Relaxed crystal structures

NaFeF6 (R-3), relaxed in r2SCAN+U:
{"group": "R-3", "cell": {"a": 5.069, "c": 14.147}, "sites": [["Fe", "3a", 0, 0, 0], ["Na", "3b", 0, 0, 0.5], ["F", "18f", 0.2873, 0.2768, 0.0718]]}
